Relaxed structures from a DFT study of an O vacancy holding one H in amorphous In-Ga-Zn oxide (In:Ga:Zn = 1:2:1)

They can include metastable forms and reference structures, such as a clean host or a free molecule. Learned potentials proposed many of the starting structures, and made any amorphous part.

A periodic cell (Ga36HIn18O98Zn18, charge -1), relaxed in r2SCAN:
171
Lattice="12.9681 0 0 0 12.9681 0 0 0 12.9681" pbc="T T T"
In 8.489 12.839 0.02
Ga 5.781 10.789 0.062
O 12.945 1.492 0.156
Ga 1.237 6.342 0.242
O 2.683 7.658 0.206
Ga 11.436 8.385 0.183
O 12.78 4.975 0.42
O 5.152 5.239 0.447
O 11.675 10.258 0.364
O 6.824 9.293 0.599
Zn 2.63 3.577 0.697
O 9.695 8.237 0.818
Ga 8.609 9.79 0.769
O 0.032 7.724 0.91
In 11.086 1.425 1.074
O 7.134 11.811 1.099
O 4.598 11.939 1.059
O 3.352 1.818 1.162
O 7.693 3.689 1.206
Ga 9.203 6.459 1.204
Ga 1.468 1.139 1.291
O 2.334 5.315 1.337
Zn 3.838 6.53 1.326
O 1.825 10.254 1.36
O 9.081 1.119 1.639
Ga 6.5 5.041 1.668
O 7.451 6.592 1.66
Ga 12.811 4.165 2.073
Ga 0.871 8.906 2.073
Ga 11.287 10.97 2.085
O 1.148 2.801 2.207
O 10.583 5.808 2.172
Zn 6.387 8.182 2.176
O 9.456 10.673 2.216
O 6.26 1.498 2.348
Ga 5.97 12.626 2.298
Ga 7.904 2.266 2.408
O 11.335 3.059 2.356
O 11.643 12.714 2.364
In 2.943 11.614 2.517
O 4.631 7.583 2.708
O 1.292 12.877 2.675
Zn 4.407 1.955 2.776
O 12.317 9.677 2.955
O 1.762 7.902 3.315
O 4.3 0.063 3.434
O 6.102 4.661 3.38
O 7.334 8.87 3.696
O 0.407 4.81 3.757
O 6.724 11.845 3.799
Ga 12.741 0.192 3.91
O 8.718 3.035 3.879
O 3.663 3.274 3.919
Ga 3.492 8.424 3.865
Ga 10.573 2.837 4.033
Ga 10.596 6.008 3.965
O 3.618 10.275 3.951
In 8.385 10.639 4.065
In 1.661 3.128 4.251
Zn 0.717 6.649 4.308
O 8.856 6.372 4.441
O 11.788 7.243 4.595
Ga 11.713 9.118 4.607
O 11.226 1.278 4.667
Ga 4.856 4.35 4.731
O 1.082 1.231 4.901
In 7.729 4.624 4.886
O 10.946 4.425 4.96
O 9.988 9.474 5.003
Ga 7.669 7.72 5.062
O 12.234 11.821 5.098
In 5.285 12.388 5.134
O 6.497 6.347 5.541
O 6.183 3.351 5.583
O 3.397 8.246 5.719
Zn 10.574 12.658 5.795
O 8.822 11.653 5.882
O 12.906 9.23 6.029
Zn 3.188 10.173 5.96
Ga 1.984 0.31 6.167
O 4.075 5.222 6.194
O 1.769 11.433 6.209
O 1.523 3.667 6.308
In 12.575 4.543 6.346
O 0.834 6.396 6.272
O 3.792 0.374 6.481
H 9.184 3.139 6.546
O 7.797 8.898 6.495
O 6.305 0.519 6.64
Zn 2.746 6.734 6.662
O 5.029 10.821 6.659
Ga 12.942 10.981 6.69
Ga 9.485 9.925 6.827
Ga 5.603 5.959 7.102
In 12.367 7.631 7.239
In 5.722 2.518 7.391
In 9.214 6.355 7.363
Zn 6.161 9.333 7.44
O 11.158 10.982 7.356
O 9.939 0.581 7.484
Ga 10.141 2.382 7.51
O 11.939 2.864 7.563
O 11.439 5.743 7.685
O 10.29 8.279 7.699
In 7.978 12.707 7.671
O 1.065 0.641 7.76
Ga 2.58 4.005 7.772
Ga 4.803 12.36 7.785
O 5.401 7.518 8.012
O 6.232 4.582 8.113
O 3.852 2.747 8.294
O 2.654 5.769 8.404
O 8.661 10.725 8.413
O 0.699 11.003 8.618
Ga 0.215 2.025 8.688
O 7.12 2.061 8.889
Zn 10.424 11.819 8.895
O 3.567 11.775 9.038
O 6.238 12.344 8.978
Ga 1.841 12.398 8.999
O 1.393 3.384 9.184
O 12.726 8.248 9.248
O 9.746 3.03 9.27
In 7.802 4.043 9.317
Zn 10.836 4.699 9.261
O 9.105 5.748 9.52
O 6.028 9.591 9.502
Ga 5.49 7.856 9.829
In 10.446 8.484 9.791
Ga 0.158 10.001 10.033
O 9.127 12.784 9.995
O 12.247 1.481 10.217
Ga 2.974 6.025 10.19
O 1.884 0.743 10.269
In 3.25 2.49 10.349
O 11.23 10.387 10.271
Zn 4.839 11.005 10.289
O 3.71 7.714 10.414
In 7.87 10.49 10.355
In 6.584 0.819 10.511
Zn 12.794 6.757 10.525
O 8.576 8.523 10.579
In 10.165 1.509 10.745
O 4.081 4.645 10.717
O 12.034 4.919 10.681
O 6.35 6.692 10.944
Zn 0.679 4.014 11.095
Zn 8.338 6.677 11.137
O 4.712 1.285 11.248
O 7.088 4.067 11.305
O 1.455 6.037 11.281
O 1.452 9.633 11.299
O 12.884 11.863 11.445
O 11.359 7.632 11.509
O 6.478 11.69 11.476
Ga 0.538 0.679 11.551
Ga 5.594 5.139 11.62
Ga 3.03 8.795 11.816
O 8.003 1.582 11.86
O 1.992 2.993 11.932
Ga 11.085 11.354 11.902
O 4.352 10.067 11.95
O 9.129 10.824 12.243
O 10.54 0.098 12.413
O 10.208 2.982 12.363
Zn 11.076 4.803 12.42
Ga 8.396 3.451 12.494
O 9.211 5.533 12.536
Zn 1.249 11.072 12.693
Zn 3.887 0.46 12.762
O 2.024 12.862 12.866

A periodic cell (Ga36HIn18O98Zn18, charge -1), relaxed in HSE06:
171
Lattice="12.9681 0 0 0 12.9681 0 0 0 12.9681" pbc="T T T"
In 8.509 12.852 0.019
Ga 5.784 10.796 0.054
O 12.949 1.49 0.17
Ga 1.231 6.34 0.239
O 2.673 7.655 0.187
Ga 11.432 8.396 0.176
O 12.775 4.976 0.429
O 5.17 5.255 0.441
O 11.655 10.266 0.366
O 6.83 9.322 0.63
Zn 2.625 3.57 0.68
O 9.698 8.248 0.816
Ga 8.618 9.799 0.761
O 0.029 7.735 0.895
In 11.102 1.404 1.1
O 4.596 11.931 1.064
O 7.119 11.855 1.061
O 3.359 1.821 1.17
O 7.672 3.671 1.203
Ga 9.201 6.472 1.206
Ga 1.475 1.136 1.3
O 2.338 5.312 1.312
Zn 3.836 6.534 1.305
O 1.802 10.262 1.368
O 9.089 1.133 1.633
Ga 6.504 5.042 1.667
O 7.454 6.588 1.674
Ga 12.828 4.152 2.07
Ga 0.855 8.909 2.073
Ga 11.275 10.966 2.089
O 1.159 2.792 2.216
O 10.568 5.813 2.179
Zn 6.389 8.181 2.196
O 9.443 10.68 2.22
Ga 5.972 12.618 2.3
O 6.273 1.484 2.405
Ga 7.909 2.262 2.418
O 11.347 3.053 2.353
O 11.657 12.702 2.374
In 2.945 11.605 2.513
O 4.617 7.589 2.696
O 1.309 12.878 2.682
Zn 4.403 1.935 2.792
O 12.3 9.673 2.959
O 1.741 7.895 3.306
O 4.307 0.039 3.442
O 6.091 4.659 3.377
O 0.433 4.801 3.738
O 7.349 8.85 3.716
O 6.714 11.81 3.79
Ga 12.755 0.192 3.918
O 8.73 3.046 3.877
O 3.66 3.253 3.946
Ga 3.469 8.41 3.852
O 3.58 10.255 3.931
Ga 10.585 2.841 4.031
Ga 10.595 5.996 3.968
In 8.378 10.619 4.068
In 1.661 3.13 4.261
Zn 0.7 6.638 4.308
O 8.858 6.349 4.447
O 11.779 7.238 4.586
Ga 11.703 9.102 4.607
O 11.237 1.28 4.653
Ga 4.853 4.344 4.732
O 1.106 1.229 4.904
In 7.717 4.624 4.868
O 10.984 4.42 4.956
O 9.989 9.479 5.01
Ga 7.693 7.707 5.081
O 12.248 11.836 5.111
In 5.32 12.423 5.137
O 6.512 6.342 5.542
O 6.185 3.37 5.595
O 3.377 8.24 5.704
Zn 10.574 12.664 5.791
Zn 3.195 10.174 5.931
O 8.817 11.643 5.868
O 12.878 9.227 6.039
Ga 1.992 0.3 6.173
O 4.084 5.232 6.183
O 1.77 11.429 6.227
O 1.513 3.684 6.312
O 0.816 6.399 6.279
In 12.569 4.546 6.376
O 3.802 0.36 6.491
O 7.807 8.901 6.502
O 6.33 0.558 6.608
H 9.196 3.196 6.565
O 5.041 10.832 6.636
Zn 2.739 6.725 6.657
Ga 12.939 10.978 6.688
Ga 9.489 9.932 6.831
Ga 5.613 5.95 7.092
In 12.365 7.632 7.253
O 11.15 11.006 7.348
In 5.733 2.53 7.396
In 9.214 6.365 7.377
Zn 6.155 9.321 7.425
O 9.891 0.601 7.454
Ga 10.132 2.392 7.521
O 11.937 2.852 7.568
In 7.967 12.696 7.624
O 11.45 5.748 7.707
O 10.302 8.295 7.723
O 1.081 0.644 7.766
Ga 2.575 3.999 7.777
Ga 4.786 12.336 7.783
O 5.398 7.507 8
O 6.25 4.586 8.11
O 3.86 2.757 8.293
O 2.656 5.757 8.406
O 8.657 10.752 8.419
O 0.689 11.011 8.622
Ga 0.217 2.019 8.688
O 7.094 2.078 8.911
Zn 10.425 11.832 8.893
O 6.242 12.367 8.938
O 3.563 11.757 9.039
Ga 1.84 12.392 9.002
O 1.396 3.373 9.181
O 12.742 8.245 9.246
O 9.741 3.025 9.278
In 7.796 4.036 9.327
Zn 10.817 4.706 9.279
O 9.084 5.733 9.518
O 6.027 9.578 9.488
Ga 5.484 7.846 9.812
In 10.452 8.514 9.798
Ga 0.166 9.988 10.025
O 9.192 12.805 10.021
O 12.264 1.496 10.228
Ga 2.973 6.019 10.189
O 1.888 0.734 10.269
In 3.25 2.479 10.34
O 11.25 10.392 10.277
In 7.862 10.476 10.345
Zn 4.832 10.974 10.287
O 3.709 7.707 10.406
In 6.57 0.808 10.499
Zn 12.783 6.752 10.53
O 8.586 8.534 10.576
O 4.083 4.648 10.721
O 12.022 4.918 10.694
In 10.194 1.519 10.754
O 6.345 6.692 10.93
Zn 0.681 4.016 11.081
Zn 8.338 6.678 11.132
O 4.706 1.275 11.234
O 7.092 4.076 11.309
O 1.451 6.034 11.274
O 1.468 9.652 11.285
O 6.464 11.666 11.438
O 11.363 7.662 11.497
O 12.881 11.88 11.461
Ga 0.55 0.685 11.563
Ga 5.597 5.144 11.616
Ga 3.03 8.791 11.806
O 7.96 1.559 11.867
O 1.996 2.986 11.914
Ga 11.087 11.368 11.901
O 4.356 10.052 11.955
O 9.123 10.836 12.238
O 10.174 2.978 12.349
O 10.548 0.106 12.436
Zn 11.059 4.791 12.433
Ga 8.362 3.402 12.494
O 9.215 5.561 12.544
Zn 1.252 11.079 12.69
Zn 3.889 0.47 12.771
O 2.025 12.871 12.87

A periodic cell (Ga36In18O99Zn18), relaxed in r2SCAN:
171
Lattice="12.9681 0 0 0 12.9681 0 0 0 12.9681" pbc="T T T"
In 8.459 12.82 0.017
O 12.927 1.46 0.135
Ga 11.422 8.384 0.148
Ga 5.754 10.753 0.077
Ga 1.218 6.322 0.233
O 2.67 7.616 0.217
O 12.739 4.985 0.425
O 11.651 10.25 0.356
O 5.183 5.185 0.526
O 6.803 9.272 0.634
Zn 2.634 3.545 0.674
O 9.684 8.245 0.786
Ga 8.588 9.79 0.753
O 0.007 7.712 0.891
In 11.075 1.397 1.045
O 3.341 1.785 1.138
Ga 9.174 6.482 1.148
O 7.122 11.788 1.108
O 4.586 11.903 1.075
O 7.67 3.656 1.211
Ga 1.454 1.106 1.265
O 2.306 5.276 1.319
Zn 3.821 6.485 1.35
O 1.808 10.225 1.351
O 9.08 1.087 1.624
O 7.452 6.594 1.681
Ga 6.536 5.03 1.765
Ga 12.848 4.136 2.052
Ga 0.844 8.885 2.066
Ga 11.257 10.947 2.082
O 1.144 2.759 2.192
Zn 6.366 8.155 2.203
O 9.425 10.637 2.227
O 11.32 3.087 2.267
O 10.424 5.81 2.257
Ga 5.962 12.587 2.319
O 11.643 12.684 2.311
O 6.271 1.462 2.396
Ga 7.917 2.23 2.407
In 2.925 11.583 2.513
O 4.615 7.548 2.738
O 1.283 12.851 2.655
Zn 4.395 1.91 2.753
O 12.294 9.662 2.95
O 1.755 7.89 3.301
O 4.287 0.044 3.434
O 6.28 4.844 3.565
O 0.436 4.786 3.746
O 3.686 3.371 3.756
O 7.358 8.73 3.758
O 6.663 11.72 3.801
Ga 12.75 0.172 3.874
O 8.751 2.969 3.884
Ga 3.471 8.418 3.873
Ga 10.618 2.822 3.951
Ga 10.643 5.996 4.014
O 3.606 10.27 3.965
In 8.361 10.584 4.085
In 1.707 3.108 4.218
Zn 0.758 6.622 4.309
O 11.288 1.274 4.557
O 11.851 7.242 4.587
Ga 11.694 9.117 4.604
Ga 4.884 4.333 4.687
O 1.112 1.225 4.87
O 10.997 4.369 4.93
O 9.137 6.387 5.031
O 9.96 9.432 5.019
In 7.798 4.352 5.14
O 12.182 11.828 5.076
In 5.233 12.311 5.136
Ga 7.736 7.689 5.17
O 6.06 3.217 5.588
O 3.339 8.248 5.725
Zn 10.516 12.742 5.738
O 8.796 11.613 5.913
O 4.194 5.399 6.02
O 12.858 9.253 6.046
Zn 3.116 10.158 5.977
Ga 1.969 0.317 6.169
O 7.047 6.196 6.156
O 1.724 11.443 6.203
O 1.569 3.658 6.282
In 12.605 4.512 6.311
O 0.837 6.363 6.296
O 3.769 0.357 6.495
O 7.765 8.899 6.565
O 6.24 0.413 6.677
Zn 2.76 6.699 6.662
O 4.967 10.766 6.671
Ga 12.896 11.016 6.676
Ga 9.438 9.952 6.834
O 9.587 0.992 6.99
O 8.868 4.058 6.975
Ga 5.55 5.893 7.216
In 9.284 6.267 7.224
In 12.356 7.619 7.206
O 11.112 11.072 7.339
In 5.593 2.409 7.403
Zn 6.08 9.292 7.447
Ga 10.012 2.645 7.492
O 11.865 2.889 7.513
O 11.371 5.726 7.607
O 10.23 8.215 7.644
O 1.005 0.639 7.747
In 8.005 12.779 7.721
Ga 2.483 3.924 7.845
Ga 4.827 12.316 7.79
O 5.304 7.496 8.028
O 5.988 4.472 8.239
O 3.739 2.653 8.337
O 2.74 5.687 8.394
O 8.691 10.688 8.485
O 0.67 10.998 8.614
Ga 0.116 2.011 8.651
O 7.059 1.987 8.857
Zn 10.44 11.711 8.967
O 3.554 11.78 9.035
O 6.257 12.265 9.011
Ga 1.821 12.396 8.975
O 1.259 3.386 9.178
In 7.74 3.985 9.186
O 12.676 8.228 9.212
O 9.725 3.088 9.327
Zn 10.766 4.778 9.28
O 8.969 5.809 9.289
O 5.95 9.549 9.513
O 9.209 12.948 9.723
Ga 5.417 7.818 9.847
In 10.388 8.457 9.751
Ga 0.144 9.973 10.017
O 12.228 1.474 10.208
Ga 2.966 5.968 10.206
O 1.87 0.72 10.263
O 11.212 10.339 10.275
In 7.767 10.394 10.342
Zn 4.777 10.984 10.307
In 3.221 2.446 10.401
O 3.645 7.679 10.421
In 6.534 0.783 10.507
Zn 12.785 6.776 10.538
O 8.536 8.465 10.577
In 10.165 1.542 10.729
O 11.975 4.944 10.678
O 4.041 4.596 10.815
O 6.285 6.661 10.964
Zn 0.616 3.999 11.078
Zn 8.268 6.615 11.071
O 4.692 1.255 11.279
O 7.11 4.076 11.254
O 1.422 6.004 11.265
O 1.404 9.583 11.306
O 12.859 11.842 11.428
Ga 0.519 0.656 11.529
O 11.328 7.637 11.474
O 6.453 11.647 11.493
Ga 5.588 5.088 11.67
O 7.976 1.538 11.83
Ga 2.992 8.764 11.832
O 1.923 2.971 11.928
Ga 11.07 11.337 11.899
O 4.318 10.034 11.963
O 9.095 10.815 12.204
O 10.494 0.085 12.352
O 10.167 2.97 12.372
Zn 11.045 4.774 12.432
Ga 8.347 3.409 12.475
O 9.193 5.546 12.489
Zn 1.212 11.044 12.689
Zn 3.875 0.396 12.773
O 2.006 12.824 12.852

A periodic cell (Ga36HIn18O98Zn18, charge +1), relaxed in r2SCAN:
171
Lattice="12.9681 0 0 0 12.9681 0 0 0 12.9681" pbc="T T T"
Ga 5.753 10.863 0.062
O 0.101 1.641 0.247
Ga 11.386 8.447 0.243
O 4.95 5.076 0.344
Ga 1.159 6.307 0.299
O 2.555 7.651 0.356
O 11.618 10.33 0.367
Zn 3.048 3.707 0.51
O 12.714 5.032 0.56
O 6.834 9.422 0.671
Ga 8.621 9.946 0.705
O 9.608 8.306 0.818
O 7.122 12.007 0.927
O 12.921 7.735 0.969
O 4.61 12.007 1.05
In 11.186 1.444 1.052
O 7.624 3.699 1.219
Ga 1.644 1.283 1.34
O 3.524 1.969 1.301
Ga 8.976 6.603 1.294
O 1.878 10.285 1.309
O 2.256 5.225 1.382
Zn 3.726 6.473 1.443
O 9.147 1.23 1.488
O 7.171 6.51 1.588
Ga 6.273 4.917 1.675
Ga 0.907 8.931 2.003
Ga 0.074 4.125 2.141
Zn 6.318 8.218 2.125
Ga 11.272 11.026 2.109
O 11.398 3.176 2.238
O 9.433 10.713 2.228
Ga 6.024 12.648 2.302
Ga 8.002 2.284 2.431
O 11.682 12.759 2.367
O 6.393 1.472 2.536
O 1.22 2.713 2.473
O 10.047 5.882 2.515
In 3.021 11.625 2.498
O 1.378 12.866 2.562
O 4.577 7.634 2.679
O 12.345 9.719 2.916
Zn 4.576 2.133 3.002
O 5.298 4.288 3.027
O 1.688 7.953 3.351
O 4.385 0.028 3.463
O 6.628 11.421 3.588
O 7.518 8.469 3.668
Ga 0.024 0.25 3.816
Ga 10.75 2.859 3.908
O 0.509 4.781 3.863
Ga 3.438 8.411 3.862
O 8.87 2.79 3.989
O 3.608 10.279 4.01
In 8.334 10.364 4.03
Ga 10.385 6.012 4.252
Zn 0.673 6.637 4.329
In 1.884 3.125 4.423
Ga 11.79 9.116 4.545
O 11.621 1.425 4.593
O 3.933 2.885 4.731
O 11.691 7.252 4.676
O 1.382 1.142 4.885
Ga 5.082 4.43 4.852
O 10.941 4.37 4.98
Ga 7.385 7.279 5.006
O 10.126 9.692 4.959
O 12.482 11.877 5.031
In 5.266 11.986 5.033
O 5.95 6.179 5.243
O 8.84 6.067 5.378
H 8.844 1.067 5.582
O 3.34 8.165 5.703
Zn 11.005 12.902 5.731
O 6.382 3.506 5.84
In 8.459 3.768 5.922
O 6.457 0.427 6.045
Zn 3.021 10.023 5.973
O 12.852 9.28 6.075
O 8.156 10.87 6.128
Ga 2.051 0.316 6.294
O 0.786 6.404 6.299
O 9.323 0.711 6.352
O 1.453 3.632 6.412
In 12.544 4.541 6.361
O 1.862 11.429 6.41
O 4.048 5.074 6.498
O 3.873 0.3 6.69
O 7.523 8.095 6.684
O 4.926 10.593 6.654
Ga 0.024 11.03 6.677
Zn 2.732 6.746 6.788
Ga 9.716 10.098 6.761
In 5.329 2.015 6.873
Ga 5.639 5.941 7.085
In 12.29 7.619 7.204
O 11.099 11.362 7.154
Zn 6.016 9.097 7.388
In 7.763 12.505 7.391
O 11.162 5.838 7.48
In 8.966 6.75 7.509
O 11.862 2.904 7.623
Ga 10.052 2.345 7.704
Ga 2.684 4.1 7.716
O 10.228 8.563 7.7
O 0.97 0.617 7.804
O 7.247 5.343 7.874
Ga 4.53 11.972 7.854
O 5.09 7.385 8.057
O 3.925 2.799 8.221
O 2.425 5.834 8.473
O 6.747 2.033 8.595
O 0.508 11.007 8.637
Ga 0.238 2.123 8.679
O 6.086 12.349 8.723
O 10.278 0.834 8.844
O 8.776 11.238 8.782
Zn 10.638 11.918 8.959
O 3.35 11.476 9.138
Ga 1.692 12.351 9.09
O 1.488 3.406 9.166
In 7.538 3.8 9.227
Zn 10.767 4.972 9.225
O 12.647 8.188 9.233
O 9.585 3.392 9.324
O 5.936 9.519 9.442
O 9.445 6.447 9.536
Ga 5.351 7.805 9.845
In 10.38 8.464 9.884
Ga 0.142 9.871 10.019
In 3.272 2.518 10.244
Ga 2.881 6.013 10.218
O 1.974 0.732 10.259
In 6.391 0.769 10.298
O 11.255 10.457 10.262
O 12.488 1.926 10.429
In 7.713 10.463 10.384
Zn 4.64 10.8 10.391
O 4.143 4.679 10.516
O 3.63 7.687 10.547
Zn 12.787 6.752 10.588
In 10.32 1.8 10.711
O 11.992 4.943 10.675
O 8.542 8.665 10.78
O 6.322 6.694 10.931
Zn 0.616 3.872 11.023
Zn 8.27 6.782 11.125
O 8.177 1.26 11.212
O 4.751 1.443 11.288
O 7.114 4.091 11.275
O 1.419 9.67 11.321
O 6.253 11.66 11.332
O 1.417 6.008 11.364
O 12.954 12.043 11.487
Ga 0.698 0.849 11.632
Ga 5.556 5.134 11.574
O 11.414 7.729 11.563
O 2.106 3.048 11.911
Ga 11.18 11.462 11.898
Ga 2.932 8.757 11.95
O 4.309 9.963 12.089
O 10.598 0.245 12.239
O 9.121 10.999 12.184
O 10.125 3.124 12.373
Zn 11.128 4.865 12.461
Ga 8.465 3.884 12.56
O 9.175 5.683 12.589
Zn 1.32 11.216 12.685
In 8.517 0.046 12.847
Zn 4.006 0.621 12.844
O 2.139 0.05 12.872

A periodic cell (Ga36HIn18O98Zn18, charge +1), relaxed in HSE06:
171
Lattice="12.9681 0 0 0 12.9681 0 0 0 12.9681" pbc="T T T"
Ga 5.75 10.857 0.057
Ga 11.392 8.459 0.227
O 0.082 1.605 0.265
Ga 1.163 6.315 0.292
O 2.552 7.669 0.327
O 5.047 5.186 0.357
O 11.608 10.336 0.369
Zn 2.9 3.652 0.542
O 12.715 5.037 0.568
O 6.834 9.427 0.684
Ga 8.622 9.939 0.71
O 9.625 8.31 0.818
O 12.925 7.745 0.946
O 7.109 12.013 0.916
In 11.184 1.402 1.077
O 4.607 11.99 1.053
O 7.645 3.703 1.217
O 3.509 1.953 1.292
O 2.285 5.25 1.343
Ga 9.019 6.607 1.313
O 1.854 10.296 1.316
Ga 1.626 1.25 1.352
Zn 3.769 6.49 1.358
O 9.147 1.226 1.485
Ga 6.321 4.942 1.695
O 7.238 6.521 1.682
Ga 0.902 8.928 1.999
Ga 0.037 4.114 2.139
Zn 6.323 8.215 2.145
Ga 11.26 11.006 2.116
O 9.424 10.7 2.238
O 11.392 3.139 2.251
Ga 6.022 12.642 2.299
Ga 8.001 2.284 2.424
O 1.242 2.741 2.427
O 11.691 12.731 2.376
O 6.399 1.463 2.524
O 10.104 5.899 2.523
In 3.023 11.611 2.496
O 1.393 12.864 2.598
O 4.57 7.629 2.663
O 12.337 9.704 2.915
Zn 4.591 2.162 2.969
O 5.385 4.263 3.041
O 1.671 7.941 3.341
O 4.393 0.009 3.458
O 6.662 11.47 3.617
O 7.492 8.492 3.709
Ga 0.017 0.232 3.833
O 0.51 4.777 3.834
Ga 3.423 8.389 3.841
Ga 10.739 2.849 3.924
O 8.862 2.801 3.985
O 3.585 10.252 3.976
In 8.328 10.362 4.04
Ga 10.396 5.994 4.268
Zn 0.662 6.623 4.331
In 1.857 3.134 4.404
Ga 11.793 9.103 4.544
O 11.592 1.397 4.583
O 3.889 2.93 4.658
O 11.684 7.249 4.698
Ga 5.077 4.414 4.85
O 1.351 1.163 4.896
O 10.135 9.705 4.938
O 10.972 4.359 4.983
Ga 7.389 7.262 5.008
In 5.295 12.047 5.04
O 12.488 11.875 5.054
O 5.965 6.153 5.244
O 8.846 6.055 5.379
H 8.823 1.044 5.634
O 3.324 8.161 5.684
Zn 11.002 12.898 5.748
O 6.355 3.48 5.861
In 8.425 3.737 5.924
Zn 3.046 10.037 5.929
O 6.47 0.442 6.093
O 12.832 9.278 6.083
O 8.179 10.85 6.146
Ga 2.051 0.324 6.284
O 0.777 6.399 6.307
O 9.312 0.691 6.392
O 1.45 3.654 6.396
In 12.541 4.537 6.389
O 1.875 11.437 6.405
O 4.058 5.066 6.501
O 4.945 10.625 6.627
O 3.875 0.323 6.682
O 7.521 8.071 6.684
Ga 9.752 10.084 6.734
Ga 0.04 11.023 6.681
Zn 2.734 6.739 6.782
In 5.357 2.015 6.954
Ga 5.643 5.936 7.078
In 12.29 7.612 7.2
O 11.101 11.353 7.162
Zn 6.019 9.1 7.375
In 7.755 12.464 7.404
O 11.167 5.84 7.483
In 8.962 6.746 7.502
O 11.861 2.893 7.623
Ga 10.054 2.344 7.721
Ga 2.681 4.095 7.709
O 10.223 8.558 7.694
O 0.982 0.619 7.802
Ga 4.522 11.985 7.837
O 7.247 5.334 7.872
O 5.097 7.387 8.038
O 3.913 2.798 8.239
O 2.447 5.82 8.477
O 0.514 11.011 8.631
Ga 0.231 2.107 8.683
O 6.729 2.07 8.651
O 6.064 12.385 8.721
O 8.753 11.279 8.83
O 10.303 0.848 8.864
Zn 10.622 11.922 8.954
O 3.355 11.485 9.123
Ga 1.699 12.351 9.081
O 1.48 3.395 9.151
In 7.548 3.822 9.239
Zn 10.751 4.982 9.229
O 12.642 8.197 9.215
O 9.58 3.393 9.323
O 5.947 9.518 9.429
O 9.438 6.465 9.52
Ga 5.35 7.808 9.821
In 10.382 8.474 9.868
Ga 0.134 9.876 10.007
Ga 2.886 6.005 10.223
O 1.958 0.726 10.256
In 6.39 0.77 10.313
In 3.258 2.508 10.251
O 11.255 10.463 10.262
O 12.481 1.931 10.433
In 7.715 10.461 10.403
Zn 4.654 10.802 10.371
O 3.638 7.682 10.533
O 4.131 4.674 10.568
Zn 12.789 6.769 10.586
In 10.313 1.796 10.724
O 11.986 4.965 10.669
O 8.561 8.68 10.774
O 6.33 6.693 10.887
Zn 0.598 3.871 10.98
Zn 8.274 6.801 11.121
O 8.172 1.232 11.22
O 4.73 1.416 11.271
O 7.125 4.109 11.274
O 1.421 9.678 11.295
O 6.258 11.648 11.328
O 1.415 6.015 11.356
O 11.42 7.764 11.542
O 12.944 12.048 11.488
Ga 0.693 0.854 11.636
Ga 5.568 5.154 11.578
O 2.057 3.013 11.891
Ga 2.932 8.765 11.921
Ga 11.18 11.465 11.9
O 4.308 9.967 12.069
O 10.589 0.242 12.246
O 9.118 10.999 12.2
O 10.112 3.137 12.349
Zn 11.137 4.853 12.455
Ga 8.469 3.907 12.562
O 9.176 5.7 12.6
Zn 1.313 11.211 12.676
Zn 3.992 0.614 12.845
O 2.125 0.043 12.877
In 8.515 0.039 12.854
